Relaxed point defects in La2Zn2SbAsO2 (Pmma)

Each is one defect in a periodic cell, named by the atoms that it adds and removes. Nearby atoms may have rearranged, and its site needn't be the most stable one. Unless it was free, the lattice is the bulk crystal's, which may come from another functional.

Zn in place of one As atom (As7La16O16Sb8Zn17, charge +1), loosely relaxed in r2SCAN:
64
Lattice="11.7619 0 0 0 -11.8101 0 5.8809 -5.9051 -9.3566" pbc="T T T"
O 5.88 -16.217 -9.305
O 8.819 -16.21 -9.3
O 5.891 -13.313 -9.294
O 8.818 -13.308 -9.295
O 5.884 -10.351 -9.338
O 8.831 -10.337 -9.339
O 5.875 -7.378 -9.337
O 8.829 -7.376 -9.347
La 10.353 -14.754 -8.18
La 16.107 -14.767 -8.179
La 7.359 -11.768 -8.166
La 13.238 -11.806 -8.217
La 10.305 -8.856 -8.187
La 16.158 -8.868 -8.201
La 7.344 -5.956 -8.176
La 13.223 -5.914 -8.211
Sb 10.344 -11.804 -6.357
Sb 4.356 -5.935 -6.377
As 13.24 -14.766 -6.3
Sb 4.372 -11.826 -6.339
As 13.228 -8.854 -6.267
As 7.362 -8.848 -6.331
Sb 10.309 -5.879 -6.336
Zn 7.376 -14.788 -5.704
Zn 5.916 -10.248 -4.769
Zn 9.147 -13.462 -4.682
Zn 14.599 -13.351 -4.67
Zn 11.86 -13.341 -4.677
Zn 8.802 -10.258 -4.741
Zn 2.958 -10.209 -4.657
Zn 11.748 -10.208 -4.705
Zn 2.954 -7.506 -4.7
Zn 5.901 -7.46 -4.744
Zn 8.79 -7.45 -4.736
Zn 11.741 -7.501 -4.66
Zn 11.874 -4.364 -4.68
Zn 14.618 -4.391 -4.684
Zn 5.552 -4.264 -4.728
Zn 5.554 -13.444 -4.584
Zn 9.173 -4.269 -4.541
Sb 7.354 -12.01 -3.223
Sb 7.331 -5.686 -3.23
As 4.52 -8.863 -3.126
As 10.189 -8.853 -3.125
Sb 13.229 -11.715 -3.011
Sb 13.246 -6.001 -3.015
As 4.169 -2.984 -3.007
As 10.57 -2.935 -2.978
La 7.349 -8.861 -1.252
La 4.399 -11.792 -1.181
La 10.3 -11.805 -1.179
La 4.403 -5.911 -1.178
La 10.316 -5.919 -1.182
La 1.472 -2.953 -1.171
La 7.355 -2.951 -1.198
La 1.475 -8.857 -1.138
O 5.893 -10.323 -0.054
O 8.799 -10.325 -0.055
O 5.904 -7.389 -0.064
O 8.81 -7.395 -0.067
O 5.879 -4.421 -0.031
O 8.832 -4.427 -0.043
O 5.875 -1.481 -0.037
O 8.818 -1.489 -0.037

Zn in place of one As atom (As7La16O16Sb8Zn17, charge +3), relaxed in r2SCAN:
64
Lattice="11.7619 0 0 0 -11.8101 0 5.8809 -5.9051 -9.3566" pbc="T T T"
O 5.892 -16.219 -9.323
O 8.82 -16.223 -9.328
O 5.888 -13.297 -9.322
O 8.81 -13.307 -9.321
La 10.352 -14.769 -8.227
La 16.104 -14.757 -8.232
La 7.347 -11.758 -8.216
La 13.224 -11.819 -8.233
La 10.29 -8.864 -8.205
La 16.166 -8.854 -8.201
La 7.361 -5.965 -8.223
La 13.235 -5.905 -8.221
Sb 10.27 -11.86 -6.371
Sb 4.383 -11.821 -6.351
Sb 4.444 -5.858 -6.363
As 13.243 -14.765 -6.345
As 7.353 -8.852 -6.33
Sb 10.292 -5.902 -6.348
As 13.229 -8.854 -6.247
Zn 7.361 -14.733 -5.782
Zn 5.893 -10.228 -4.778
Zn 11.844 -4.36 -4.766
Zn 11.849 -13.367 -4.745
Zn 14.62 -13.363 -4.733
Zn 8.816 -10.222 -4.746
Zn 11.747 -10.234 -4.679
Zn 2.956 -7.479 -4.675
Zn 5.892 -7.487 -4.722
Zn 8.802 -7.491 -4.742
Zn 14.634 -4.356 -4.732
Zn 5.641 -13.321 -4.596
Zn 2.945 -10.216 -4.616
Zn 11.743 -7.496 -4.615
Zn 9.044 -4.389 -4.604
Zn 9.112 -13.274 -4.507
Zn 5.633 -4.422 -4.528
Sb 7.341 -11.891 -3.136
As 4.474 -8.856 -3.119
As 10.228 -8.871 -3.116
Sb 7.365 -5.815 -3.117
As 10.405 -2.991 -3.098
As 4.32 -2.937 -3.087
Sb 13.224 -11.794 -3.037
Sb 13.24 -5.921 -3.042
La 7.351 -8.865 -1.254
La 4.407 -11.802 -1.184
La 10.308 -11.793 -1.172
La 1.472 -8.857 -1.16
La 4.397 -5.925 -1.181
La 10.303 -5.911 -1.18
La 1.466 -2.954 -1.192
La 7.355 -2.952 -1.179
O 5.901 -10.332 -0.055
O 8.807 -10.328 -0.059
O 5.894 -7.4 -0.074
O 8.801 -7.391 -0.065
O 2.939 -4.422 -0.03
O 5.871 -4.431 -0.023
O 8.827 -4.42 -0.02
O 11.754 -4.414 -0.013
O 2.945 -1.494 -0.026
O 5.88 -1.488 -0.024
O 8.826 -1.482 -0.027
O 11.757 -1.485 -0.018

Zn in place of one Sb atom (As8La16O16Sb7Zn17, charge +1), relaxed in r2SCAN:
64
Lattice="11.7619 0 0 0 -11.8101 0 5.8809 -5.9051 -9.3566" pbc="T T T"
O 5.878 -16.224 -9.344
O 8.824 -16.224 -9.342
O 11.758 -16.248 -9.311
O 14.699 -16.243 -9.32
O 5.88 -7.387 -9.34
O 8.821 -7.397 -9.344
O 11.759 -7.375 -9.315
O 14.701 -7.367 -9.32
La 13.224 -11.812 -8.256
La 10.287 -14.756 -8.191
La 16.164 -14.754 -8.202
La 7.348 -11.811 -8.19
La 10.29 -8.872 -8.199
La 16.169 -8.861 -8.196
La 7.347 -5.906 -8.19
La 13.228 -5.904 -8.143
Sb 4.294 -11.8 -6.384
Sb 10.399 -11.813 -6.379
As 13.236 -14.88 -6.269
As 7.378 -14.563 -6.273
As 7.331 -9.088 -6.303
As 13.221 -8.73 -6.267
Sb 4.687 -5.906 -6.075
Sb 9.996 -5.893 -6.073
Zn 11.809 -13.401 -4.707
Zn 14.663 -13.409 -4.732
Zn 8.887 -13.258 -4.694
Zn 5.829 -13.243 -4.703
Zn 5.819 -10.361 -4.697
Zn 8.872 -10.377 -4.696
Zn 11.8 -10.203 -4.732
Zn 14.658 -10.209 -4.705
Zn 11.717 -4.344 -4.653
Zn 8.679 -7.753 -4.633
Zn 2.984 -7.456 -4.649
Zn 11.701 -7.449 -4.637
Zn 2.984 -4.357 -4.628
Zn 6.001 -4.073 -4.609
Zn 6.021 -7.726 -4.491
Zn 8.697 -4.085 -4.457
Zn 7.365 -5.918 -3.56
Sb 13.236 -11.804 -3.06
As 4.383 -8.94 -3.062
As 10.275 -8.91 -3.076
As 4.418 -2.889 -3.072
As 10.338 -2.861 -3.053
Sb 7.35 -11.811 -3.002
Sb 13.23 -5.905 -3.02
La 4.404 -11.807 -1.176
La 10.3 -11.805 -1.178
La 1.469 -8.861 -1.187
La 7.344 -8.899 -1.213
La 4.379 -5.913 -1.232
La 10.321 -5.897 -1.224
La 1.466 -2.946 -1.187
La 7.353 -2.909 -1.199
O 5.89 -7.381 -0.103
O 8.798 -7.38 -0.1
O 5.89 -4.435 -0.104
O 8.809 -4.425 -0.088
O 2.954 -7.391 -0.029
O 11.745 -7.385 -0.029
O 2.957 -4.428 -0.035
O 11.743 -4.422 -0.032

Zn in place of one Sb atom (As8La16O16Sb7Zn17, charge +3), relaxed in r2SCAN:
64
Lattice="11.7619 0 0 0 -11.8101 0 5.8809 -5.9051 -9.3566" pbc="T T T"
O 5.878 -16.228 -9.351
O 8.823 -13.286 -9.354
O 8.819 -7.394 -9.351
O 8.828 -16.219 -9.345
O 11.768 -16.239 -9.302
O 14.702 -16.243 -9.324
O 5.875 -7.389 -9.348
O 11.762 -7.376 -9.315
O 14.7 -7.379 -9.319
La 16.164 -14.757 -8.199
La 10.3 -14.75 -8.199
La 7.346 -11.805 -8.207
La 13.227 -11.811 -8.236
La 10.286 -8.869 -8.199
La 16.161 -8.869 -8.211
La 7.346 -5.907 -8.202
La 13.234 -5.903 -8.145
Sb 4.387 -11.798 -6.357
Sb 10.31 -11.818 -6.357
As 13.224 -14.821 -6.281
As 13.246 -8.8 -6.277
As 7.311 -14.717 -6.201
As 7.397 -8.93 -6.194
Sb 4.559 -5.878 -6.173
Sb 10.128 -5.924 -6.19
Zn 14.67 -13.382 -4.777
Zn 11.788 -10.23 -4.777
Zn 11.777 -13.401 -4.716
Zn 8.836 -13.283 -4.66
Zn 14.697 -10.219 -4.701
Zn 5.837 -7.696 -4.715
Zn 2.932 -7.465 -4.664
Zn 11.763 -4.337 -4.68
Zn 8.857 -4.138 -4.7
Zn 5.847 -13.284 -4.63
Zn 5.855 -10.342 -4.638
Zn 8.868 -10.34 -4.612
Zn 8.831 -7.652 -4.597
Zn 11.774 -7.474 -4.645
Zn 2.931 -4.327 -4.614
Zn 5.869 -4.154 -4.584
Zn 7.34 -5.917 -3.586
Sb 13.232 -11.808 -3.076
As 10.324 -8.893 -3.068
As 4.447 -8.848 -3.058
As 10.255 -2.953 -3.077
As 4.386 -2.896 -3.062
Sb 7.353 -11.813 -2.966
Sb 13.227 -5.903 -3.013
La 10.29 -11.811 -1.16
La 1.472 -8.859 -1.174
La 7.348 -8.9 -1.176
La 4.376 -5.902 -1.2
La 10.323 -5.912 -1.193
La 1.463 -2.944 -1.178
La 7.348 -2.903 -1.175
La 4.412 -11.801 -1.147
O 5.89 -7.373 -0.087
O 8.804 -7.381 -0.078
O 5.885 -4.433 -0.083
O 8.804 -4.434 -0.083
O 11.759 -7.386 -0.009
O 2.938 -4.419 -0.016
O 11.752 -4.422 -0.014

Zn in place of one Sb atom (As8La16O16Sb7Zn17, charge -3), loosely relaxed in r2SCAN:
64
Lattice="11.7619 0 0 0 -11.8101 0 5.8809 -5.9051 -9.3566" pbc="T T T"
O 11.736 -13.325 -9.332
O 14.722 -13.324 -9.335
O 11.734 -10.297 -9.332
O 14.725 -10.293 -9.321
La 13.227 -11.81 -8.253
La 10.27 -14.781 -8.178
La 16.188 -14.777 -8.181
La 7.346 -11.816 -8.222
La 10.267 -8.845 -8.179
La 16.185 -8.842 -8.18
La 13.226 -5.907 -8.24
La 7.347 -5.908 -8.142
As 7.323 -14.77 -6.329
As 13.233 -14.736 -6.28
Sb 4.402 -11.802 -6.337
Sb 10.292 -11.818 -6.34
As 13.228 -8.868 -6.277
As 7.373 -8.812 -6.306
Sb 4.396 -5.893 -6.336
Sb 10.306 -5.914 -6.34
Zn 8.802 -13.489 -4.765
Zn 5.893 -10.12 -4.774
Zn 5.877 -13.479 -4.729
Zn 11.757 -13.383 -4.677
Zn 14.709 -13.375 -4.701
Zn 11.766 -10.251 -4.712
Zn 14.698 -10.238 -4.68
Zn 8.818 -10.145 -4.731
Zn 11.716 -7.485 -4.698
Zn 14.737 -7.468 -4.735
Zn 2.969 -4.327 -4.707
Zn 11.731 -4.333 -4.743
Zn 8.658 -7.257 -4.397
Zn 6.058 -4.552 -4.415
Zn 8.669 -4.573 -4.353
Zn 6.038 -7.246 -4.331
Sb 7.345 -11.808 -3.121
As 4.383 -8.871 -3.12
As 10.328 -8.892 -3.099
Sb 13.227 -5.899 -3.07
As 4.386 -2.942 -3.101
As 10.309 -2.945 -3.125
Sb 13.235 -11.815 -3.04
Zn 7.355 -5.899 -2.756
La 7.35 -8.788 -1.251
La 4.419 -11.809 -1.211
La 10.284 -11.805 -1.211
La 1.468 -8.857 -1.204
La 4.475 -5.905 -1.236
La 10.227 -5.899 -1.238
La 1.467 -2.952 -1.198
La 7.355 -3.018 -1.248
O 5.878 -1.49 -0.052
O 2.934 -10.333 -0.014
O 5.872 -10.32 -0.045
O 8.823 -10.317 -0.045
O 11.765 -10.335 -0.018
O 2.942 -7.4 -0.043
O 11.755 -7.389 -0.047
O 2.944 -4.416 -0.04
O 11.752 -4.415 -0.039
O 2.932 -1.478 -0.023
O 8.824 -1.489 -0.047
O 11.765 -1.474 -0.014

Zn in place of one La atom (As8La15O16Sb8Zn17, charge -1), loosely relaxed in r2SCAN:
64
Lattice="11.7619 0 0 0 -11.8101 0 5.8809 -5.9051 -9.3566" pbc="T T T"
O 11.777 -10.302 -9.279
O 14.685 -10.305 -9.272
O 11.775 -7.408 -9.275
O 14.685 -7.411 -9.274
La 10.278 -14.76 -8.224
La 16.178 -14.762 -8.228
La 7.349 -11.826 -8.222
La 13.228 -11.841 -8.163
La 7.346 -5.895 -8.223
La 13.228 -5.878 -8.16
La 10.249 -8.856 -8.148
La 16.204 -8.859 -8.146
As 13.235 -14.759 -6.378
As 7.347 -14.757 -6.276
Sb 4.432 -11.819 -6.341
Sb 10.265 -11.822 -6.34
As 7.354 -8.856 -6.317
As 13.225 -8.853 -6.268
Sb 4.437 -5.894 -6.341
Sb 10.262 -5.893 -6.34
Zn 11.793 -4.319 -4.754
Zn 8.821 -13.394 -4.671
Zn 11.786 -13.401 -4.727
Zn 14.675 -13.393 -4.745
Zn 5.939 -10.256 -4.69
Zn 8.766 -10.255 -4.666
Zn 2.962 -10.243 -4.683
Zn 11.724 -10.238 -4.708
Zn 2.976 -7.475 -4.71
Zn 5.934 -7.466 -4.663
Zn 8.761 -7.453 -4.684
Zn 11.719 -7.475 -4.678
Zn 5.882 -4.314 -4.671
Zn 14.675 -4.316 -4.727
Zn 5.871 -13.397 -4.642
Zn 8.816 -4.316 -4.646
Sb 13.227 -11.8 -3.068
As 4.445 -8.865 -3.124
As 10.247 -8.855 -3.12
Sb 13.237 -5.915 -3.073
As 4.338 -2.956 -3.142
As 10.362 -2.958 -3.147
Sb 7.355 -11.867 -3.009
Sb 7.345 -5.845 -3.004
La 4.462 -11.875 -1.184
La 10.239 -11.875 -1.177
La 1.469 -8.857 -1.232
La 7.348 -8.858 -1.218
La 4.463 -5.834 -1.174
La 10.24 -5.835 -1.182
La 1.468 -2.95 -1.227
O 2.943 -10.329 -0.051
O 11.756 -10.332 -0.055
O 2.938 -7.386 -0.057
O 11.759 -7.381 -0.056
Zn 7.348 -2.952 -0.135
O 5.874 -10.331 -0.025
O 8.819 -10.326 -0.026
O 5.879 -7.386 -0.029
O 8.819 -7.39 -0.039
O 2.936 -4.41 -0.022
O 11.76 -4.416 -0.023
O 2.934 -1.493 -0.031
O 11.763 -1.493 -0.022

One O vacancy (As16La32O31Sb16Zn32, charge +2), relaxed in r2SCAN:
127
Lattice="-11.7619 0 9.3566 -11.7619 0 -9.3566 0 -11.8101 9.3566" pbc="T T T"
Zn -11.787 -4.305 -4.683
Zn -14.701 -1.553 -4.717
Zn -8.809 -1.565 -4.651
Zn -11.754 -1.541 -4.72
Sb -10.298 -5.875 -3.05
As -7.351 -2.961 -3.09
As -13.237 -2.918 -3.13
Sb -10.291 -0.005 -3.032
Sb -4.445 -0.011 -3.041
La -13.23 -5.931 -1.189
La -16.165 -2.951 -1.206
La -10.286 -2.963 -1.169
La -19.118 -0.005 -1.189
La -13.231 -0.003 -1.178
La -7.351 -0.009 -1.167
O -11.761 -7.576 -0.005
O -14.709 -7.393 0.028
O -8.818 -7.394 -0.028
O -11.762 -4.477 0
O -17.638 -4.422 -0.008
O -14.693 -4.433 -0.028
O -8.828 -4.435 0.021
O -5.886 -4.424 0.01
O -20.579 -1.497 0.021
O -17.648 -1.485 -0.025
O -14.705 -1.494 -0.004
O -11.762 -1.508 0
O -8.821 -1.494 0.007
O -5.877 -1.488 0.02
O -2.948 -1.499 -0.02
La -7.368 -8.866 1.195
La -16.195 -5.881 1.176
La -10.294 -5.933 1.185
La -4.409 -5.917 1.2
La -19.083 -2.982 1.178
La -13.238 -2.964 1.169
La -7.36 -2.953 1.205
La -1.469 -2.96 1.19
La -16.175 -0.009 1.166
La -10.292 -0.005 1.179
La -4.407 -0.006 1.185
La -13.378 -8.729 1.329
La -21.919 -0.154 1.316
Sb -13.193 -11.775 2.957
Sb -19.118 -5.916 3.028
Sb -13.221 -5.878 3.045
Sb -7.359 -5.907 3.029
Sb -19.08 -0.003 3.039
Sb -13.236 -0.002 3.031
As -16.164 -8.852 3.088
As -10.318 -8.887 3.052
As -16.178 -2.964 3.084
As -22.033 -2.946 3.084
As -10.292 -2.918 3.13
As -4.414 -2.949 3.081
Zn -14.678 -10.244 4.643
Zn -17.643 -10.244 4.688
Zn -11.763 -10.242 4.696
Zn -8.84 -10.245 4.653
Zn -5.878 -10.204 4.692
Zn -20.597 -7.479 4.674
Zn -17.636 -7.468 4.663
Zn -14.684 -7.481 4.701
Zn -11.757 -7.491 4.661
Zn -8.84 -7.478 4.666
Zn -5.879 -7.471 4.665
Zn -2.917 -7.48 4.72
Zn -20.564 -4.321 4.659
Zn -17.646 -4.345 4.691
Zn -14.725 -4.331 4.663
Zn -11.74 -4.304 4.706
Zn -8.818 -4.327 4.673
Zn -5.885 -4.33 4.69
Zn -2.951 -4.33 4.657
Zn -17.648 -1.605 4.663
Zn -14.72 -1.569 4.668
Zn -8.835 -1.553 4.746
Zn -5.881 -1.578 4.668
Zn -11.782 -1.545 4.69
As -7.373 -8.856 6.244
Sb -16.157 -11.799 6.3
As -13.228 -8.869 6.258
As -1.439 -8.894 6.318
As -19.118 -8.846 6.26
Sb -16.168 -5.918 6.323
Sb -10.304 -5.913 6.318
Sb -4.404 -5.907 6.33
As -13.263 -2.951 6.268
As -7.353 -2.948 6.277
La -21.906 -8.728 8.013
La -13.37 -0.158 8.028
La -16.183 -8.853 8.186
La -10.291 -8.862 8.177
La -4.397 -8.866 8.159
La -19.091 -5.883 8.177
La -13.241 -5.908 8.188
La -7.354 -5.916 8.158
La -16.203 -2.984 8.177
La -10.294 -2.961 8.165
O -2.792 -10.331 9.336
O -5.869 -7.399 9.335
O -8.82 -4.418 9.338
O -20.729 -10.33 9.367
O -17.691 -10.328 9.354
O -14.717 -10.328 9.354
O -11.762 -10.331 9.359
O -8.806 -10.329 9.358
O -5.834 -10.328 9.358
O -17.655 -7.398 9.376
O -14.709 -7.394 9.363
O -11.763 -7.387 9.355
O -8.818 -7.394 9.355
O -14.704 -4.419 9.373
O -11.762 -4.39 9.356
O -11.762 -1.386 9.353
La -13.234 -8.862 10.537
La -7.342 -8.855 10.528
La -10.286 -5.908 10.524
Sb -7.363 -11.804 12.414
Sb -13.221 -5.911 12.398
As -16.147 -8.856 12.473
As -10.3 -8.867 12.454
Zn -14.685 -10.243 14.043
Zn -11.767 -10.239 14.038
Zn -8.844 -10.242 14.033
Zn -11.766 -7.491 14.03
Sb -10.34 -11.767 15.753

One Zn vacancy (As16La32O32Sb16Zn31, charge -2), relaxed in r2SCAN:
127
Lattice="-11.7619 0 9.3566 -11.7619 0 -9.3566 0 -11.8101 9.3566" pbc="T T T"
Zn -11.762 -4.264 -4.656
Zn -14.683 -1.551 -4.743
Zn -11.765 -1.431 -4.7
Zn -8.85 -1.538 -4.597
As -7.335 -2.962 -3.091
As -13.252 -2.931 -3.105
Sb -10.294 -5.887 -3.039
Sb -16.154 -0.013 -3.044
La -10.293 -8.851 -1.176
La -13.231 -5.901 -1.173
La -16.171 -2.946 -1.183
La -10.288 -2.929 -1.198
O -11.763 -10.319 -0.008
O -14.704 -7.387 0.005
O -11.763 -7.385 -0.008
O -8.816 -7.376 -0.027
O -17.644 -4.414 0.002
O -14.702 -4.418 0.002
O -11.765 -4.413 -0.002
O -8.818 -4.407 -0.008
O -5.882 -4.41 -0.006
O -20.587 -1.483 0.001
O -17.646 -1.483 -0.001
O -14.706 -1.485 0.002
O -11.764 -1.483 -0.003
O -8.82 -1.482 0.011
O -5.886 -1.484 -0.011
O -2.95 -1.487 -0.026
La -10.302 -11.795 1.207
La -13.22 -8.863 1.213
La -7.366 -8.841 1.19
La -16.165 -5.905 1.187
La -10.282 -5.91 1.186
La -4.414 -5.894 1.173
La -13.229 -2.954 1.179
La -19.118 -2.945 1.185
La -7.348 -2.948 1.18
La -1.48 -2.937 1.179
La -4.402 -0.003 1.179
Sb -13.231 -11.799 3.006
As -10.26 -8.823 2.98
Sb -19.111 -5.904 3.026
Sb -7.33 -5.881 3.023
As -16.123 -8.861 3.129
Sb -13.208 -5.949 3.068
As -16.171 -2.95 3.087
As -4.43 -2.975 3.083
As -22.045 -2.934 3.108
As -10.296 -2.947 3.092
Zn -9.028 -10.238 4.614
Zn -8.854 -7.499 4.612
Zn -14.701 -4.359 4.641
Zn -17.574 -10.238 4.694
Zn -14.482 -10.244 4.71
Zn -5.946 -10.223 4.705
Zn -11.757 -7.825 4.671
Zn -20.565 -7.465 4.7
Zn -17.61 -7.476 4.65
Zn -5.909 -7.468 4.69
Zn -2.956 -7.464 4.67
Zn -11.769 -4.371 4.701
Zn -20.576 -4.309 4.657
Zn -17.644 -4.326 4.686
Zn -8.84 -4.35 4.662
Zn -5.889 -4.328 4.688
Zn -2.944 -4.317 4.674
Zn -17.656 -1.57 4.657
Zn -14.709 -1.576 4.687
Zn -11.764 -1.586 4.666
Zn -8.819 -1.572 4.677
Zn -5.863 -1.567 4.662
Zn -14.662 -7.498 4.78
As -7.393 -8.841 6.244
As -1.478 -8.845 6.245
Sb -10.322 -11.771 6.326
Sb -4.421 -11.8 6.317
As -19.099 -8.855 6.254
Sb -16.194 -5.88 6.329
Sb -10.301 -5.94 6.293
Sb -4.412 -5.899 6.33
As -13.242 -2.948 6.254
As -7.362 -2.945 6.253
As -13.243 -8.848 6.369
La -13.227 -11.794 8.148
La -10.309 -8.86 8.14
La -19.114 -11.803 8.181
La -7.371 -11.808 8.158
La -1.471 -11.802 8.182
La -4.412 -8.851 8.178
La -16.162 -8.847 8.158
La -19.112 -5.892 8.167
La -13.239 -5.915 8.156
La -7.358 -5.903 8.169
La -10.293 -2.952 8.171
La -16.181 -2.949 8.158
O -20.583 -10.318 9.349
O -5.884 -10.313 9.349
O -2.943 -10.318 9.35
O -17.643 -7.381 9.349
O -14.707 -4.413 9.344
O -11.759 -4.415 9.346
O -11.763 -1.483 9.349
O -17.645 -10.32 9.354
O -14.708 -10.319 9.358
O -11.765 -10.317 9.367
O -8.822 -10.317 9.352
O -14.711 -7.379 9.369
O -11.764 -7.383 9.359
O -8.822 -7.384 9.353
O -5.88 -7.386 9.357
O -8.821 -4.413 9.353
La -16.177 -11.803 10.529
La -10.293 -11.803 10.524
La -13.236 -8.85 10.528
La -7.352 -8.855 10.528
La -10.296 -5.899 10.524
Sb -19.127 -11.807 12.404
Sb -13.233 -11.808 12.386
Sb -7.341 -11.798 12.387
Sb -13.226 -5.885 12.39
As -10.283 -8.852 12.454
As -16.191 -8.847 12.457
Zn -14.725 -10.237 14.012
Zn -11.766 -10.229 14.042
Zn -8.804 -10.229 14.024
Zn -11.751 -7.46 14.013
Sb -10.294 -11.804 15.673
